Relaxed structures: amorphous SiO2/HfO2 with an oxide layer of 50% P and 50% Sc

Each slab has the added oxide between SiO2 below and HfO2 above. Learned potentials melted, quenched and relaxed it. DFT then relaxed only its middle, for up to 12 steps.

A slab (Hf24O112P4Sc4Si24), relaxed in r2SCAN:
168
Lattice="10.5 0 0 0 10.5 0 0 0 29" pbc="T T F"
O 3.919 6.022 5.041
O 6.755 5.609 5.051
O 9.316 6.219 5.058
O 10.026 8.776 5.057
O 8.464 3.611 5.225
O 1.366 6.71 5.224
O 8.96 0.891 5.44
Si 8.218 5.173 5.624
Si 10.4 7.28 5.625
O 2.693 2.35 5.738
Si 5.292 5.45 5.724
O 5.055 3.831 5.792
O 0.951 0.298 5.905
Si 9.948 10.167 5.908
Si 8.991 2.382 6.144
Si 2.692 6.386 6.075
O 4.995 1.237 6.432
Si 4.161 2.634 6.41
O 0.071 2.704 6.417
Si 1.38 1.749 6.503
O 3.12 7.67 6.969
O 5.299 9.043 7.043
O 5.401 6.365 7.091
O 2.547 5.173 7.168
O 8.339 5.241 7.243
O 10.437 7.407 7.256
O 9.418 9.768 7.406
O 8.08 2.36 7.498
Si 5.199 0.071 7.558
Si 4.609 7.704 7.626
O 3.86 3.095 7.932
O 1.715 1.569 8.067
O 6.625 0.3 8.266
Si 9.597 8.398 8.256
O 3.906 0.121 8.537
Si 3.162 4.442 8.496
O 8.208 7.57 8.525
Si 8.342 5.941 8.684
Si 7.541 1.562 8.806
Si 2.683 0.903 9.197
O 4.416 7.693 9.233
O 4.387 5.141 9.286
O 9.722 5.634 9.484
O 1.974 4.313 9.59
O 7.148 5.319 9.602
O 6.891 2.733 9.746
O 10.228 8.61 9.712
O 8.652 0.946 9.794
O 1.865 10.311 10.056
O 3.314 1.92 10.3
Si 4.397 6.434 10.26
Si 7.183 4.056 10.643
Si 9.666 5.557 11.107
Si 2.037 4.761 11.154
O 3.052 6.068 11.24
Si 9.839 8.535 11.299
Si 8.969 0.751 11.38
O 8.62 4.343 11.438
O 5.458 6.685 11.4
O 0.061 1.034 11.526
Si 1.287 10.484 11.558
O 0.595 5.172 11.707
O 9.334 7.045 11.69
O 8.72 9.65 11.668
Si 3.173 2.072 11.908
O 6.132 3.991 11.856
O 0.719 9.037 12.043
O 2.476 3.528 12.092
O 8.259 1.727 12.428
O 2.4 0.749 12.464
O 4.532 2.164 12.743
Sc 4.51 6.626 13.09
Si 5.513 3.357 13.216
O 2.643 7.452 13.684
O 4.794 4.666 13.933
O 5.457 8.084 13.914
Sc 8.35 2.851 14.019
O 7.847 4.971 14.148
O 6.483 2.68 14.308
O 2.148 4.841 14.734
P 2.652 7.549 15.177
O 0.003 3.247 15.323
O 1.205 0.915 15.542
O 9.203 1.237 15.508
P 7.981 5.459 15.577
O 4.885 0.275 15.724
O 3.869 2.554 15.714
O 9.379 6.073 15.725
O 3.914 6.742 15.706
Hf 5.331 8.754 15.662
O 3.028 8.982 15.686
Hf 3.799 4.603 15.766
P 0.087 1.839 15.943
O 1.369 7.178 15.921
Hf 0.697 5.179 15.992
O 7.215 9.254 15.998
O 6.973 6.441 16.194
O 7.944 4.082 16.411
P 4.357 1.405 16.546
Hf 8.514 10.251 16.943
Sc 1.763 9.935 17
O 2.293 4.733 17.235
O 10.33 9.364 17.332
O 5.095 4.467 17.445
O 0.18 1.925 17.502
O 3.26 0.983 17.596
O 5.446 1.851 17.599
O 5.21 8.286 17.712
Hf 6.994 3.291 17.992
O 10.43 5.096 17.983
O 8.12 1.428 18.055
Sc 7.016 7.366 18.205
O 8.132 9.226 18.614
O 7.121 5.244 18.729
O 2.339 9.063 18.673
Hf 1.74 5.028 19.119
O 3.274 6.386 19.234
Hf 9.746 1.846 19.329
Hf 4.882 5.134 19.317
Hf 4.088 8.486 19.345
Hf 9.985 8.59 19.271
Hf 4.244 1.793 19.414
O 8.379 3.323 19.541
O 3.205 3.59 19.505
Hf 9.139 5.216 19.49
O 8.587 7.095 19.457
O 5.711 3.185 19.82
O 4.91 10.396 19.793
O 0.44 3.467 19.915
O 0.534 6.743 19.885
O 5.669 6.999 19.883
O 0.05 10.49 19.869
O 4.393 1.637 21.516
O 9.643 1.642 21.513
O 4.396 5.138 21.516
O 9.646 5.143 21.515
O 4.398 8.643 21.519
O 9.65 8.636 21.516
O 1.668 1.637 21.709
O 6.917 1.638 21.712
O 1.671 5.138 21.711
O 6.921 5.139 21.71
O 1.676 8.637 21.71
O 6.923 8.636 21.712
Hf 0.554 3.388 21.997
Hf 5.803 3.389 22
Hf 0.556 6.888 22
Hf 5.807 6.887 22
Hf 0.556 10.386 21.996
Hf 5.804 10.386 22.001
Hf 3.139 1.636 23.098
Hf 8.388 1.638 23.098
Hf 3.139 5.135 23.1
Hf 8.391 5.138 23.099
Hf 3.142 8.636 23.101
Hf 8.393 8.637 23.1
O 1.99 3.385 23.526
O 4.43 3.387 23.468
O 7.24 3.389 23.527
O 9.681 3.39 23.466
O 1.992 6.888 23.529
O 4.434 6.885 23.469
O 7.244 6.887 23.529
O 9.684 6.888 23.471
O 1.991 10.386 23.525
O 4.434 10.389 23.474
O 7.242 10.386 23.526
O 9.683 10.39 23.464

A slab (Hf24O112P4Sc4Si24), relaxed in r2SCAN:
168
Lattice="10.5 0 0 0 10.5 0 0 0 30" pbc="T T F"
O 10.09 9.16 5.436
O 9.346 1.275 5.52
O 10.116 6.56 5.505
O 9.196 4.045 5.651
O 2.081 8.043 5.745
Si 0.441 7.893 6.017
O 7.469 5.895 6.186
Si 9.2 10.285 6.211
Si 9.087 5.543 6.296
O 4.703 9.292 6.335
O 7.614 9.796 6.308
Si 9.341 2.633 6.441
O 5.853 1.203 6.502
O 4.55 5.86 6.492
Si 3.198 8.731 6.817
Si 6.062 10.117 6.847
O 5.995 3.833 6.963
Si 6.083 5.442 6.959
O 0.166 2.857 7.343
Si 6.465 2.39 7.445
O 8.076 2.392 7.42
O 2.293 9.936 7.412
O 10.027 10.475 7.617
Si 3.392 6.002 7.693
O 0.282 7.858 7.658
O 1.754 5.787 7.76
O 9.614 5.577 7.873
O 3.493 7.612 7.97
Si 1.002 10.329 8.311
O 6.267 6.156 8.402
Si 0.398 6.431 8.469
O 6.15 9.936 8.463
O 3.85 4.76 8.663
O 1.461 1.271 8.892
Si 0.568 2.601 8.885
O 6.029 2.026 8.963
O 1.555 3.72 9.528
O 0.846 9.436 9.615
Si 6.255 0.577 9.665
O 9.726 2.392 9.772
Si 6.55 5.716 9.905
Si 3.092 4.031 9.969
O 0.523 6.657 10.059
O 7.71 0.663 10.392
O 7.767 6.578 10.4
O 4.94 0.316 10.566
O 3.722 2.697 10.744
O 5.854 4.674 10.786
Si 9.039 1.462 10.944
O 3.173 5.181 11.09
Si 0.989 10.075 11.102
O 2.29 0.498 11.177
Si 3.746 1.114 11.316
O 10.144 0.389 11.432
Si 0.543 7.305 11.604
O 1.234 8.723 11.914
Si 8.203 6.57 12.005
O 9.514 7.463 12.043
O 8.721 2.459 12.164
O 8.637 5.06 12.325
O 6.088 2.045 12.6
Si 2.881 5.705 12.604
O 1.432 6.359 12.557
Sc 5.082 3.786 12.742
O 6.897 7.169 12.738
O 3.957 0.95 12.916
Si 9.194 3.725 13.036
O 4.248 6.483 13.013
O 0.294 3.74 13.173
O 2.812 4.338 13.501
Si 5.768 6.456 13.706
P 5.229 1.448 13.753
O 6.17 4.922 13.761
O 9.608 9.117 14.217
Si 1.412 3.931 14.377
O 3.786 9.019 14.375
O 4.731 2.665 14.496
O 8.52 3.672 14.521
O 5.841 0.353 14.564
O 1.508 2.54 15.161
O 5.871 7.136 15.151
O 1.063 5.166 15.302
P 2.688 9.032 15.418
O 1.819 10.301 15.445
O 1.881 7.756 15.472
Sc 5.528 9.11 15.61
P 9.163 9.407 15.582
P 8.546 4.344 15.926
O 8.867 5.862 15.887
O 7.678 9.146 15.896
O 9.556 0.385 16.069
Hf 0.802 1.232 16.45
O 7.114 4.265 16.508
Sc 0.572 6.602 16.502
O 9.561 3.546 16.725
O 9.959 8.519 16.671
O 3.558 9.148 16.735
Sc 7.028 6.72 16.947
O 5.864 8.268 17.439
O 0.842 2.336 18.162
O 5.594 5.726 18.233
O 0.814 5.357 18.265
O 1.266 10.396 18.293
O 1.313 7.842 18.402
O 8.226 7.792 18.502
Hf 6.657 3.994 18.579
O 8.4 5.235 18.567
O 8.367 10.302 18.638
Hf 2.955 9.19 18.696
Hf 10.025 3.799 18.827
Hf 10.034 8.972 18.751
O 4.797 10.196 18.774
O 8.194 2.702 18.942
O 5.493 2.542 19.047
Hf 6.653 9.184 18.994
O 3.395 7.578 19.745
Hf 1.379 6.35 19.925
Hf 1.327 1.289 19.99
Hf 8.518 1.145 20.126
Hf 4.611 1.2 20.118
O 2.976 2.288 20.102
Hf 4.833 6.234 20.067
Hf 8.345 6.48 20.11
O 10.094 7.592 20.225
O 6.44 7.644 20.288
O 10.182 2.409 20.407
O 6.595 4.956 20.513
O 10.113 5.089 20.531
O 3.075 5.21 20.512
O 2.887 10.256 20.483
O 10.139 10.315 20.459
O 6.636 0.161 20.556
O 1.326 1.005 22.191
O 4.838 1 22.195
O 8.338 1.005 22.193
O 4.837 6.25 22.19
O 1.321 6.253 22.188
O 8.325 6.255 22.191
O 1.327 3.729 22.382
O 4.829 3.724 22.379
O 8.327 3.728 22.384
O 1.332 8.98 22.377
O 4.834 8.977 22.383
O 8.333 8.978 22.388
Hf 3.078 4.843 22.669
Hf 6.578 4.847 22.674
Hf 10.076 4.848 22.672
Hf 3.083 10.096 22.674
Hf 6.585 10.095 22.677
Hf 10.082 10.1 22.675
Hf 1.327 2.263 23.773
Hf 4.83 2.262 23.774
Hf 8.33 2.262 23.774
Hf 1.329 7.513 23.768
Hf 4.832 7.509 23.771
Hf 8.331 7.51 23.775
O 3.08 0.971 24.142
O 6.586 0.972 24.146
O 10.083 0.972 24.148
O 3.079 6.22 24.134
O 6.58 6.22 24.147
O 10.076 6.221 24.143
O 3.079 3.412 24.199
O 6.576 3.413 24.203
O 10.077 3.414 24.201
O 3.08 8.66 24.2
O 6.58 8.662 24.205
O 10.085 8.663 24.201

A slab (Hf24O112P4Sc4Si24), relaxed in r2SCAN:
168
Lattice="10.5 0 0 0 10.5 0 0 0 30" pbc="T T F"
O 8.869 8.301 5.49
O 10.175 5.834 5.612
O 0.759 0.532 5.748
O 6.502 7.397 5.738
O 6.655 10.052 5.741
O 0.396 3.266 5.793
O 6.299 2.237 5.877
O 8.28 4 5.892
O 0.887 8.255 6.052
Si 7.415 8.677 6.135
Si 10.03 7.358 6.178
Si 9.808 4.388 6.286
O 5.803 4.938 6.29
Si 6.811 3.659 6.484
Si 0.844 1.93 6.598
Si 6.358 0.833 6.722
Si 0.954 9.727 6.734
Si 6.037 6.415 6.933
O 2.39 1.992 7.161
O 4.859 0.7 7.438
O 2.43 9.941 7.402
O 7.738 0.859 7.62
O 4.779 7.23 7.575
O 9.678 7.114 7.742
O 10.222 1.77 7.798
O 7.6 8.695 7.777
O 10.159 9.803 7.756
Si 3.263 0.778 7.872
O 9.866 4.404 7.901
O 6.827 3.411 8.08
O 7.197 6.24 8.092
Si 9.21 0.554 8.267
Si 8.287 7.394 8.51
O 2.878 5.903 8.642
O 4.265 3.652 8.899
Si 3.914 7.117 8.918
O 1.63 3.784 9.234
Si 5.817 3.394 9.313
Si 0.062 4.185 9.315
O 3.177 1.058 9.445
Si 3.025 4.509 9.452
O 3.023 8.278 9.632
O 8.945 0.293 9.857
O 5.963 1.986 10.055
O 10.442 5.566 10.121
O 8.59 7.434 10.085
O 9.935 2.985 10.182
O 4.97 6.823 10.157
O 6.182 4.567 10.355
O 0.618 7.986 10.723
Si 9.937 6.903 10.836
Si 2.819 0.992 11.019
O 3.536 4.843 10.979
Si 2.117 8.512 10.967
Si 5.05 5.495 11.072
O 2.104 10.076 11.224
Si 8.64 0.237 11.477
O 1.672 2.063 11.478
Si 5.819 1.562 11.609
Si 0.1 2.527 11.603
O 7.047 0.521 11.818
O 4.258 1.077 11.805
O 9.599 1.39 12.152
O 9.058 9.367 12.21
O 9.663 6.497 12.402
O 2.6 7.825 12.41
O 0.026 3.871 12.494
O 6.019 2.831 12.6
O 5.573 5.521 12.593
O 8.007 4.52 13.082
Si 9.57 5.005 13.148
Si 6.419 4.263 13.216
O 1.379 9.593 13.734
Sc 9.959 8.824 13.841
P 2.276 8.356 13.892
O 10.085 5.182 14.627
O 1.27 7.402 14.619
O 3.584 8.425 14.631
O 5.918 4.181 14.776
O 9.014 10.078 15.172
O 5.613 6.487 15.788
O 9.364 7.777 15.781
P 6.259 5.133 15.98
O 7.764 5.193 16.047
O 0.411 2.728 16.188
Sc 9.537 4.284 16.199
P 8.953 9.159 16.397
Sc 4.152 7.707 16.541
Hf 0.92 7.322 16.773
O 2.676 6.256 16.862
O 2.282 1.169 17.017
O 2.378 8.761 17.089
P 1.448 2.429 17.249
O 7.664 9.303 17.209
O 5.744 4.457 17.26
O 10.456 5.524 17.378
O 10.162 9.354 17.363
O 2.373 3.591 17.57
O 4.89 9.319 17.64
Hf 3.088 10.228 18.247
O 0.574 2.074 18.547
Hf 6.385 10.371 18.646
O 8.273 3.973 18.698
Hf 2.861 5.324 18.673
O 4.7 6.606 18.663
O 8.088 1.03 18.785
O 4.739 1.089 18.784
O 1.104 7.093 18.871
Sc 9.988 0.131 19.029
O 8.08 6.478 18.958
Hf 6.418 5.107 19.102
Hf 9.849 5.276 19.34
O 1.352 10.076 19.359
O 4.299 4.173 19.499
O 1.337 4.541 19.757
O 6.464 8.935 20.005
O 3.349 9.106 20.063
O 9.712 9.011 20.206
Hf 4.735 2.411 20.349
Hf 8.14 2.506 20.265
Hf 4.665 7.67 20.359
Hf 8.157 7.793 20.434
Hf 1.318 8.294 20.381
Hf 0.993 2.704 20.473
O 6.48 3.67 20.479
O 9.722 3.769 20.722
O 6.408 1.185 20.812
O 9.926 1.279 20.813
O 2.832 1.754 20.779
O 2.915 6.634 20.791
O 6.356 6.45 20.859
O 9.838 6.554 20.911
O 1.126 2.467 22.494
O 4.63 2.462 22.493
O 8.134 2.466 22.498
O 1.13 7.718 22.506
O 4.632 7.713 22.503
O 8.137 7.715 22.502
O 1.133 5.19 22.702
O 4.629 5.186 22.692
O 8.134 5.189 22.697
O 1.134 10.437 22.694
O 4.635 10.435 22.688
O 8.138 10.438 22.692
Hf 2.884 1.052 22.974
Hf 6.386 1.053 22.977
Hf 9.885 1.057 22.98
Hf 2.882 6.304 22.989
Hf 6.382 6.303 22.983
Hf 9.884 6.307 22.99
Hf 1.131 3.715 24.084
Hf 4.63 3.715 24.079
Hf 8.132 3.717 24.084
Hf 1.134 8.971 24.089
Hf 4.635 8.969 24.084
Hf 8.136 8.969 24.084
O 2.88 2.422 24.445
O 6.381 2.422 24.45
O 9.882 2.424 24.454
O 2.884 4.863 24.517
O 6.378 4.864 24.507
O 9.881 4.866 24.516
O 2.884 7.676 24.46
O 6.387 7.673 24.454
O 9.883 7.677 24.464
O 2.887 10.118 24.507
O 6.385 10.116 24.505
O 9.885 10.12 24.512

A slab (Hf24O112P4Sc4Si24), relaxed in r2SCAN:
168
Lattice="10.5 0 0 0 10.5 0 0 0 29" pbc="T T F"
O 4.819 0.511 5.024
O 2.461 5.691 5.187
O 5.513 8.206 5.176
O 7.657 6.452 5.329
O 1.726 8.403 5.291
O 7.354 10.024 5.292
O 10.147 10.12 5.264
O 2.208 0.648 5.352
O 3.628 3.132 5.378
O 5.112 5.533 5.364
O 10.402 6.494 5.558
Si 5.764 9.775 5.619
Si 3.611 1.467 5.7
Si 3.704 4.766 5.79
Si 6.106 6.777 5.768
Si 1.471 6.856 5.825
Si 1.202 9.896 5.77
Si 8.765 9.824 6.108
Si 8.962 6.721 6.3
O 8.879 8.307 6.705
O 5.441 9.821 7.226
O 8.666 0.412 7.298
O 3.866 1.414 7.301
O 8.414 3.063 7.446
O 3.632 4.993 7.411
O 1.766 6.825 7.434
O 6.324 6.992 7.373
O 1.096 9.805 7.375
O 8.94 5.704 7.579
Si 5.03 0.634 8.118
Si 7.987 1.631 8.095
O 6.371 1.542 8.168
Si 3.048 6.274 8.256
Si 8.961 4.293 8.376
O 4.09 7.516 8.454
O 0.04 3.918 8.737
Si 5.811 7.41 8.871
Si 0.603 10.192 8.884
O 0.621 1.298 9.158
O 7.046 8.506 9.277
O 9.714 9.49 9.364
O 4.398 0.194 9.522
O 8.375 1.565 9.64
O 8.111 4.21 9.749
O 2.715 5.766 9.726
O 1.879 9.614 9.74
Si 0.47 2.774 9.837
O 5.892 6.489 10.24
Si 8.431 8.807 10.158
O 1.859 3.354 10.377
Si 3.292 9.905 10.356
Si 8.344 2.842 10.65
Si 1.943 4.919 10.85
O 9.072 7.448 10.808
O 9.909 2.83 11.091
O 0.527 5.698 11.082
O 4.078 8.646 11.145
O 7.928 9.796 11.367
O 7.133 2.685 11.664
Si 10.358 7.019 11.738
O 3.169 0.12 11.891
Si 6.154 6.439 11.888
O 0.839 8.264 11.999
O 2.727 4.804 12.213
O 7.079 5.179 12.355
O 6.796 7.806 12.483
P 4.111 9.466 12.516
O 4.758 6.28 12.689
Si 7.088 9.385 12.7
O 5.516 10.04 12.703
Si 6.655 3.676 12.883
O 5.034 3.718 13.047
Si 3.962 4.959 13.229
O 9.84 6.505 13.244
O 0.165 0.691 13.432
Sc 1.314 9.495 13.448
O 3.393 8.889 13.674
O 7.715 9.96 14.036
O 7.396 3.03 14.148
P 0.691 1.3 14.75
O 3.295 5.046 14.659
P 9.826 7.098 14.687
O 0.041 8.491 14.673
O 2.168 0.773 14.75
O 0.618 2.791 14.934
O 8.419 7.393 15.173
Hf 6.844 1.806 15.649
O 0.099 6.196 15.661
O 5.316 0.369 15.809
Sc 1.797 4.443 15.783
Sc 8.645 9.406 15.756
O 10.411 0.484 15.872
O 5.293 2.986 15.927
Sc 3.612 1.643 16.059
O 7.697 0.291 16.938
O 2.757 3.212 16.875
O 7.454 2.671 17.372
O 1.893 5.677 17.411
O 9.679 8.755 17.429
O 2.4 0.754 17.484
O 4.409 8.494 17.538
O 4.45 5.297 17.62
O 6.974 8.434 17.59
O 6.932 5.302 17.674
O 1.607 8.622 17.659
Hf 5.625 10.114 17.688
Hf 0.421 6.966 17.809
Hf 5.529 3.594 17.878
Hf 0.54 10.416 17.866
O 4.937 1.575 18.027
O 10.318 2.063 17.978
O 10.032 4.653 17.953
Hf 5.588 6.884 18.081
P 10.446 3.382 18.713
Hf 8.09 1.571 19.019
Hf 2.97 5.193 19.048
O 9.309 6.879 19.098
Hf 3.003 8.611 19.148
Hf 8.297 8.704 19.098
Hf 3.249 1.464 19.188
Hf 8.161 5.15 19.188
O 9.405 10.481 19.215
O 3.967 3.443 19.376
O 1.305 3.515 19.44
O 4.223 10.204 19.418
O 4.1 6.891 19.509
O 6.868 10.434 19.476
O 6.78 3.411 19.623
O 1.501 6.883 19.59
O 1.6 10.406 19.645
O 6.854 6.894 19.675
O 9.296 3.306 19.756
O 2.682 1.641 21.248
O 2.678 5.14 21.247
O 2.683 8.654 21.249
O 7.935 1.642 21.266
O 7.93 5.145 21.265
O 7.939 8.651 21.266
O 0.15 5.14 21.448
O 0.152 1.641 21.452
O 5.409 1.644 21.458
O 5.404 5.145 21.452
O 0.155 8.643 21.453
O 5.41 8.646 21.457
Hf 1.266 3.391 21.731
Hf 6.52 3.394 21.748
Hf 1.265 6.892 21.73
Hf 6.519 6.894 21.749
Hf 1.27 10.393 21.734
Hf 6.524 10.395 21.751
Hf 3.929 1.643 22.838
Hf 9.187 1.639 22.848
Hf 3.928 5.143 22.836
Hf 9.184 5.139 22.848
Hf 3.932 8.646 22.837
Hf 9.189 8.642 22.849
O 2.635 3.395 23.205
O 7.889 3.393 23.222
O 2.636 6.895 23.199
O 7.889 6.894 23.222
O 2.639 10.398 23.209
O 7.893 10.394 23.227
O 5.075 3.396 23.266
O 10.332 3.39 23.266
O 5.074 6.894 23.267
O 10.332 6.888 23.264
O 5.079 10.393 23.271
O 10.336 10.39 23.269

A slab (Hf24O112P4Sc4Si24), relaxed in r2SCAN:
168
Lattice="10.5 0 0 0 10.5 0 0 0 29" pbc="T T F"
O 3.032 5.545 5.008
O 1.016 7.548 5.043
O 3.666 2.724 5.085
O 10.329 9.98 5.234
O 8.821 7.913 5.309
O 6.169 8.656 5.433
O 4.324 0.111 5.47
O 1.853 0.997 5.616
O 9.912 2.078 5.729
O 6.963 6.157 5.673
Si 2.386 6.914 5.69
O 3.54 8.05 5.671
Si 10.304 8.427 5.711
Si 3.625 4.202 5.774
Si 3.38 1.358 5.937
Si 7.364 7.682 5.977
Si 4.714 9.126 6.014
Si 0.332 0.782 6.052
O 5.187 4.408 6.142
O 7.902 3.769 6.162
O 10.488 4.592 6.453
Si 6.7 4.818 6.519
Si 9.413 3.357 6.597
O 2.556 3.998 6.998
O 1.871 6.428 7.174
O 10.494 8.426 7.342
Si 1.29 4.928 7.41
O 3.558 1.579 7.544
O 7.48 7.823 7.576
O 4.841 9.188 7.616
O 0.295 0.471 7.655
O 6.757 5.049 8.13
O 9.469 2.91 8.158
Si 10.331 9.633 8.431
O 4.723 3.605 8.758
O 8.787 9.818 8.839
Si 4.128 2.108 8.946
O 0.788 4.648 8.919
Si 7.854 8.501 8.985
Si 5.161 9.806 9.098
O 5.254 0.936 9.23
Si 9.978 3.802 9.424
Si 5.848 4.572 9.387
O 0.777 8.998 9.589
O 6.49 9.055 9.656
O 8.748 7.46 9.834
O 8.803 4.825 9.898
O 5.361 5.991 10.041
O 2.995 2.291 10.109
O 4.013 9.447 10.19
O 10.387 2.894 10.678
O 6.357 3.704 10.684
Si 8.82 6.179 10.81
O 0.601 0.446 11.034
Si 0.822 9.364 11.153
Si 2.8 2.982 11.588
O 2.067 4.453 11.613
O 10.217 5.931 11.622
Si 5.785 6.397 11.567
O 7.437 6.387 11.68
Si 3.87 8.923 11.694
Si 0.265 1.794 11.82
O 2.247 8.766 11.854
O 4.905 7.71 11.965
Si 5.722 3.674 12.215
O 10.289 8.784 12.201
O 4.274 2.93 12.254
O 1.744 2.119 12.472
Si 0.915 5.218 12.508
O 5.347 5.223 12.573
O 9.583 1.769 12.883
O 4.231 10.004 12.91
O 6.82 3.082 13.203
O 1.676 6.316 13.384
O 0.123 4.224 13.598
Sc 8.673 3.238 13.737
Sc 0.805 8.008 13.681
O 9.466 7.054 14.009
P 3.982 10.039 14.453
O 2.478 9.809 14.704
O 7.967 5.265 14.989
O 4.523 0.816 15.097
O 4.948 5.756 15.22
O 4.891 8.982 15.154
P 9.074 6.364 15.259
O 9.63 0.121 15.478
Sc 0.605 3.781 15.541
O 9.351 2.919 15.68
O 0.624 8.293 15.711
O 3.051 4.122 15.996
O 10.301 5.735 16.014
O 1.63 1.791 16.052
P 3.783 5.459 16.173
O 2.768 6.578 16.25
Hf 0.871 10.274 16.19
O 8.258 7.245 16.257
Hf 6.603 6.066 16.416
O 6.644 1.703 16.59
Hf 5.765 10.299 16.561
Hf 8.743 1.322 16.782
Hf 1.086 7.172 17.319
O 4.652 5.358 17.51
O 5.957 7.986 17.516
Hf 2.484 2.648 17.581
O 7.585 10.137 17.643
O 7.288 4.739 17.719
O 1.01 3.942 17.78
O 10.426 0.714 17.865
O 4.386 10.446 17.877
O 1.303 9.058 17.961
Sc 6.325 2.778 18.337
O 4.298 2.763 18.474
O 8.256 2.02 18.737
O 10.236 6.421 18.671
O 2.398 6.256 18.887
P 6.17 7.876 19.042
O 2.156 1.429 19.162
O 7.542 7.207 19.25
Hf 7.793 0.262 19.546
Hf 0.828 5.01 19.518
Hf 4.101 5.259 19.527
Hf 0.873 10.32 19.479
Hf 4.052 0.718 19.642
Hf 7.95 5.28 19.558
O 5.084 7.025 19.656
O 6.019 1.303 19.776
O 6.192 9.201 19.856
O 6.14 4.344 19.992
O 2.595 4.064 20.139
O 9.527 4.205 20.102
O 9.519 9.718 20.093
O 2.695 9.652 20.15
O 0.809 0.158 21.724
O 4.316 0.16 21.719
O 7.819 0.154 21.728
O 0.805 5.405 21.724
O 4.315 5.405 21.72
O 7.811 5.404 21.724
O 0.81 2.881 21.913
O 4.312 2.884 21.913
O 7.81 2.877 21.913
O 0.814 8.133 21.916
O 4.318 8.135 21.904
O 7.82 8.13 21.916
Hf 2.56 4.001 22.206
Hf 6.064 4.001 22.207
Hf 9.559 4 22.206
Hf 2.567 9.252 22.202
Hf 6.07 9.253 22.202
Hf 9.566 9.253 22.213
Hf 0.812 1.417 23.305
Hf 4.314 1.418 23.302
Hf 7.812 1.416 23.309
Hf 0.811 6.667 23.305
Hf 4.313 6.67 23.297
Hf 7.813 6.665 23.306
O 2.568 0.129 23.67
O 6.064 0.129 23.672
O 9.567 0.128 23.685
O 2.561 2.569 23.733
O 6.061 2.57 23.737
O 9.56 2.568 23.733
O 2.561 5.381 23.67
O 6.064 5.379 23.676
O 9.561 5.376 23.676
O 2.567 7.82 23.727
O 6.062 7.82 23.728
O 9.564 7.818 23.741
